Relaxed structures: amorphous Fe56B16Si16P12

A learned potential made each cell by melting and quenching, and DFT then relaxed it at 0 K.

A cell of the glass, with its volume free (16 B, 56 Fe, 12 P and 16 Si atoms), relaxed in r2SCAN:
100
Lattice="10.2439 0 0 0 10.2439 0 0 0 10.2439" pbc="T T T"
Fe 7.472 5.655 0.066
Si 2.295 9.152 0.111
P 1.877 1.28 0.232
Fe 3.374 3.32 0.225
Fe 9.058 7.834 0.319
Fe 5.467 9.337 0.446
B 6.946 7.817 0.455
B 4.164 5.399 0.647
Si 5.116 1.638 0.725
Fe 7.343 1.952 0.771
Fe 1.614 4.938 0.812
Fe 3.243 7.284 1.186
Fe 9.722 1.424 1.285
Fe 5.739 4.106 1.254
B 9.35 9.57 1.372
P 0.006 3.575 1.467
B 7.785 6.93 1.723
Fe 3.407 0.311 1.813
Fe 5.684 6.592 1.815
B 7.949 0.343 1.86
Fe 9.441 5.757 1.933
Fe 1.042 9.119 2.013
Fe 1.886 2.508 2.131
B 7.309 5.362 2.225
Fe 7.309 8.78 2.221
Fe 8.207 3.618 2.252
Si 1.303 6.645 2.369
Fe 3.531 5.172 2.636
Si 4.859 8.645 2.6
Fe 6.05 0.701 2.701
B 6.372 2.713 2.752
Si 9.438 7.952 2.833
B 7.956 1.676 2.923
Fe 4.274 2.7 2.857
Fe 9.425 0.052 3.353
Fe 0.688 4.362 3.411
Si 1.851 0.494 3.528
B 4.709 6.676 3.648
Fe 2.771 7.872 3.626
B 2.57 3.67 3.778
Fe 7.593 6.788 3.808
Fe 6.052 4.696 3.856
Si 4.279 0.385 4.132
B 7.516 2.948 4.113
B 1.478 2.406 4.207
Fe 9.648 2.378 4.176
Si 8.765 4.778 4.232
P 6.605 9.409 4.219
Fe 0.11 6.559 4.506
Si 2.277 5.726 4.673
Fe 0.774 8.961 4.753
Fe 7.67 1.021 4.99
Fe 5.516 2.271 4.974
B 5.76 6.485 5.045
Fe 4.68 8.431 4.962
Fe 3.952 4.105 5.137
Fe 8.577 8.708 5.123
B 2.795 9.519 5.156
B 6.691 7.84 5.556
P 9.696 0.473 5.694
Fe 1.361 3.671 5.833
Fe 1.568 0.988 5.853
Fe 7.896 3.482 6.002
Fe 7.867 6.125 6.076
Fe 2.335 7.727 6.225
P 3.384 2.274 6.293
Fe 5.771 4.727 6.504
Fe 6.39 9.677 6.511
P 3.66 5.88 6.58
Si 10.066 7.475 6.566
Fe 3.961 0.041 6.785
P 6.856 1.773 6.909
Fe 5.314 7.28 7.029
Fe 1.252 5.694 7.252
P 9.502 4.363 7.42
Fe 8.563 0.288 7.547
B 0.296 0.948 7.567
Fe 3.124 4.076 7.659
Si 1.886 9.673 7.746
Fe 2.109 1.735 8.243
P 6.81 5.979 8.167
Fe 9.019 6.326 8.325
P 9.245 8.678 8.431
P 5.207 9.186 8.38
Si 4.597 2.494 8.498
Fe 0.998 7.712 8.745
Fe 3.358 8.112 8.654
Fe 7.145 8.188 8.688
Fe 6.278 0.929 8.799
Si 1.219 3.688 8.939
Fe 5.089 4.734 9.036
Si 8.979 1.766 9.159
Si 6.904 3.395 9.336
Si 2.842 5.869 9.264
Fe 3.805 0.454 9.399
Fe 0.231 10.164 9.604
Fe 9.264 3.96 9.719
Fe 5.169 7.001 9.724
P 0.033 6.089 10.076
Fe 7.954 10.004 10.143

A cell of the glass, with its volume free (16 B, 56 Fe, 12 P and 16 Si atoms), relaxed in r2SCAN:
100
Lattice="10.2834 0 0 0 10.2834 0 0 0 10.2834" pbc="T T T"
Fe 7.005 3.013 0
P 7.173 0.593 0.148
Si 9.297 1.598 0.142
Fe 3.894 3.394 0.205
Fe 3.436 5.854 0.165
B 5.339 10.124 0.246
Fe 8.989 9.425 0.278
Fe 7.442 5.348 0.404
B 10.187 7.595 0.581
Fe 4.13 8.56 0.647
Si 5.594 6.747 0.687
Fe 3.772 1.072 0.842
Fe 1.459 4.226 0.783
B 0.71 9.069 0.889
Si 8.151 7.419 1.239
P 1.822 1.975 1.423
Fe 1.772 7.24 1.583
Fe 6.768 9.265 1.583
Fe 0.124 0.581 1.717
Fe 9.799 5.663 1.685
Fe 5.368 4.74 1.934
Si 5.311 2.306 2.081
P 3.151 4.937 2.147
Fe 7.763 1.772 2.155
Fe 10.104 3.075 2.212
P 7.942 4.018 2.171
Fe 2.178 9.833 2.189
Fe 4.708 10.053 2.539
B 3.332 1.467 2.797
P 3.516 8.097 2.783
Fe 5.584 7.399 2.918
B 7.624 8.148 3.125
Fe 7.507 5.989 3.16
B 9.572 1.348 3.388
P 0.758 6.394 3.466
Fe 1.535 4.233 3.595
B 6.346 9.248 3.594
Fe 1.443 1.773 3.724
Fe 8.271 10.044 3.665
Fe 4.017 3.391 3.884
Si 0.346 9.814 3.873
Fe 6.059 1.029 3.964
Fe 3.341 6.169 4.025
Fe 9.437 4.787 4.152
B 8.198 1.815 4.346
B 9.886 2.751 4.319
Fe 6.69 3.384 4.271
Si 5.494 5.469 4.301
Fe 9.258 7.53 4.291
Fe 1.862 8.193 4.255
Fe 3.45 0.429 4.562
Fe 4.732 8.629 4.788
Si 6.882 7.542 5.083
Fe 9.92 0.979 5.632
Si 2.787 4.554 5.74
Fe 7.487 5.332 5.665
Fe 0.913 6.058 5.659
Si 2.419 2.008 5.833
Fe 0.722 3.427 5.836
Si 8.485 9.393 5.844
Fe 7.211 1.21 6.048
Fe 4.8 2.457 6.011
P 5.269 0.16 6.085
Fe 8.677 3.139 6.092
P 2.82 9.066 6.137
Fe 0.547 8.817 6.247
B 9.502 5.087 6.295
B 6.641 3.412 6.522
Si 4.279 7.212 6.451
Fe 5.126 4.911 6.63
Fe 8.859 7.205 6.745
Fe 6.443 8.808 7.021
Fe 3.435 0.577 7.316
B 0.282 2.106 7.433
P 0.679 6.948 7.622
P 1.213 0.271 7.653
Si 8.761 0.984 7.727
Fe 2.758 5.905 7.711
Fe 3.089 3.262 7.762
Si 6.791 6.65 7.767
B 7.391 2.534 7.89
Fe 0.677 4.371 7.934
Fe 7.857 4.681 7.966
Si 8.4 9.024 8.293
Fe 6.1 0.782 8.376
Fe 5.546 3.332 8.421
Fe 9.241 2.886 8.72
Fe 4.733 6.989 8.665
Si 4.499 9.28 8.66
B 4.19 4.848 8.753
Fe 0.424 8.664 8.965
P 4.118 1.649 9.051
B 2.426 4.551 9.247
Fe 8.882 6.85 9.25
Si 2.571 7.763 9.434
Fe 6.624 8.359 9.625
Fe 0.946 6.128 9.674
P 9.526 4.647 9.902
Fe 2.084 10.149 9.887
B 5.465 4.81 10

A cell of the glass, with its volume free (16 B, 56 Fe, 12 P and 16 Si atoms), relaxed in r2SCAN:
100
Lattice="10.2329 0 0 0 10.2329 0 0 0 10.2329" pbc="T T T"
B 5.097 7.652 0.191
Fe 0.276 3.252 0.325
Fe 3.128 8.328 0.311
Fe 6.574 3.857 0.427
Fe 2.302 4.61 0.595
P 7.235 10.009 0.597
Fe 9.953 5.818 0.723
Fe 4.519 2.102 0.849
P 8.483 2.484 0.954
B 7.731 5.639 0.971
P 1.085 9.264 0.979
Fe 9.111 8.912 1.052
Fe 5.108 9.546 1.239
Si 2.307 2.476 1.395
Fe 6.977 7.681 1.418
Si 4.402 4.401 1.549
Fe 1.688 6.872 1.556
Fe 2.691 0.264 1.709
Fe 6.64 1.523 1.828
Fe 0.421 1.149 2.053
B 9.903 7.364 2.113
Fe 8.656 4.288 2.329
Fe 4.616 7.243 2.263
B 2.85 8.465 2.306
B 8.454 6.327 2.422
Fe 0.826 3.695 2.643
Fe 6.284 5.346 2.574
B 2.179 5.266 2.658
P 4.601 0.958 2.918
Si 7.908 10.078 2.865
Fe 0.866 8.695 3.185
Fe 8.707 2.02 3.274
Fe 5.025 3.102 3.295
Fe 0.214 5.989 3.498
Fe 8.683 8.058 3.543
B 9.785 0.142 3.732
Fe 2.537 2.003 3.745
Fe 5.829 9.313 3.733
B 1.334 0.316 3.807
P 7.087 3.507 3.761
P 6.588 7.218 3.77
Fe 2.691 7.007 3.885
Fe 3.243 9.662 3.914
Si 4.282 5.251 3.951
Fe 6.552 1.274 4.494
Si 9.743 3.955 4.574
Fe 2.002 4.487 4.612
Fe 8.091 5.717 4.634
Fe 0.332 1.844 4.788
B 8.748 0.8 5.07
Si 4.035 2.818 5.281
Si 0.735 7.341 5.317
P 4.185 8.286 5.28
Fe 6.103 4.451 5.541
Fe 9.916 9.389 5.476
Si 2.182 0.789 5.739
B 5.703 9.998 5.705
Fe 8.073 2.603 5.943
P 8.391 7.866 5.862
Fe 3.867 6.231 6.023
Fe 6.12 7.868 6.102
Fe 2.285 8.785 6.226
Fe 10.161 5.416 6.347
Fe 1.677 2.99 6.543
Fe 7.552 10.085 6.495
B 8.323 4.488 6.568
Fe 5.596 1.742 6.721
P 2.223 5.079 6.842
Fe 9.784 1.235 7.05
B 9.857 3.391 7.051
B 3.554 1.862 7.168
Fe 4.163 3.905 7.274
Fe 7.871 6.254 7.3
Fe 4.365 9.947 7.299
P 5.569 5.816 7.403
Fe 1.473 6.917 7.693
Si 0.249 9.333 7.686
Fe 1.999 0.914 8.016
P 7.38 1.6 7.983
Fe 6.781 3.995 7.987
B 9.765 6.413 8.29
Si 6.455 8.535 8.252
B 0.641 2.478 8.382
Fe 4.32 7.363 8.442
Si 2.47 8.945 8.504
Fe 0.647 4.574 8.582
Fe 8.908 2.692 8.911
Si 2.59 3.092 8.896
Fe 8.412 9.979 8.894
Si 5.226 2.616 8.953
Fe 5.865 0.428 9.186
Si 8.528 4.923 9.238
Fe 4.426 4.826 9.449
Si 8.368 7.603 9.366
B 4.668 9.076 9.394
Fe 0.444 7.913 9.542
P 2.557 6.395 9.58
Si 3.449 0.569 9.749
Fe 0.215 0.725 9.743
Fe 6.431 6.226 9.667

A cell of the glass, with its volume free (16 B, 56 Fe, 12 P and 16 Si atoms), relaxed in r2SCAN:
100
Lattice="10.272 0 0 0 10.272 0 0 0 10.272" pbc="T T T"
Fe 1.822 9.792 0.001
B 5.855 5.895 0.161
Fe 4.127 4.308 0.322
B 0.328 4.612 0.446
Fe 9.335 6.334 0.435
Fe 1.939 5.89 0.516
Fe 7.521 2.734 0.636
Si 9.294 0.736 0.898
Fe 5.3 0.793 0.998
Si 0.063 8.427 1.039
P 6.716 9.444 1.189
P 8.639 4.487 1.279
Fe 10.152 2.832 1.373
Fe 4.414 6.517 1.453
Fe 6.907 7.24 1.55
Fe 2.293 3.48 1.688
Fe 4.211 8.996 1.718
B 3.713 1.948 1.801
Fe 6.246 4.615 1.773
Fe 1.636 1.162 1.882
B 2.952 5.303 2.208
P 1.999 9.21 2.284
Fe 8.58 9.333 2.308
Si 7.265 1.326 2.5
Fe 0.602 5.212 2.565
P 8.925 7.006 2.579
B 4.438 0.731 2.807
Si 4.366 3.716 2.787
Fe 8.163 3.435 3.158
Fe 2.851 7.089 3.247
P 0.946 2.827 3.396
Fe 0.466 8.058 3.36
Fe 6.041 9.937 3.405
Fe 9.543 1.344 3.465
Si 5.31 7.712 3.471
Fe 7.051 5.955 3.649
B 6.233 3.912 3.719
Fe 3.1 1.963 3.788
Fe 2.463 4.493 4.148
Fe 3.596 9.523 4.052
Fe 1.338 0.201 4.221
Fe 4.75 5.564 4.212
Si 9.123 5.238 4.405
P 9.327 9.432 4.356
B 4.827 1.02 4.555
Fe 0.781 6.304 4.901
Fe 6.869 1.439 5.045
B 2.124 7.942 5.015
Fe 4.948 3.08 5.079
B 2.821 6.245 5.241
P 8.921 2.654 5.294
Fe 7.258 4.251 5.457
Si 7.307 9.322 5.537
Fe 4.182 7.704 5.632
Fe 0.909 2.368 5.704
P 2.947 3.199 5.926
Si 6.307 6.5 5.879
Fe 0.518 8.734 5.936
Fe 9.283 0.545 6.043
B 2.624 9.311 5.973
Fe 5.114 9.849 6.061
Fe 3.266 1.041 6.169
B 1.235 0.412 6.297
Fe 1.631 4.862 6.611
Fe 4.08 5.225 6.607
Fe 9.476 4.384 6.689
P 5.766 3.838 7.019
Si 10.086 6.705 6.981
Fe 2.177 7.197 7.18
Fe 5.764 1.681 7.367
Si 8.891 8.853 7.437
Fe 6.775 8.023 7.462
P 8.111 1.397 7.673
B 0.709 3.288 7.685
Si 4.54 7.243 7.86
P 1.12 9.42 7.909
B 3.919 1.078 8.139
Fe 1.585 1.382 8.138
Fe 3.687 3.112 8.063
Fe 3.355 9.379 8.104
Fe 6.218 5.63 8.314
Si 5.679 9.878 8.265
Fe 7.363 3.308 8.436
Fe 0.554 5.315 8.718
Si 2.944 5.351 8.705
Si 8.588 5.099 8.776
Fe 9.752 0.288 8.876
Fe 9.605 2.789 9.179
Fe 0.972 7.684 9.292
P 7.442 6.959 9.536
Fe 7.245 0.731 9.615
Si 5.403 2.344 9.604
Fe 1.706 3.416 9.579
Fe 5.499 8.241 9.823
Fe 8.416 8.887 9.878
B 6.176 4.243 9.971
B 4.006 9.884 10.044
Fe 3.181 1.534 10.14
Si 3.214 7.784 10.094
B 0.868 1.478 10.193
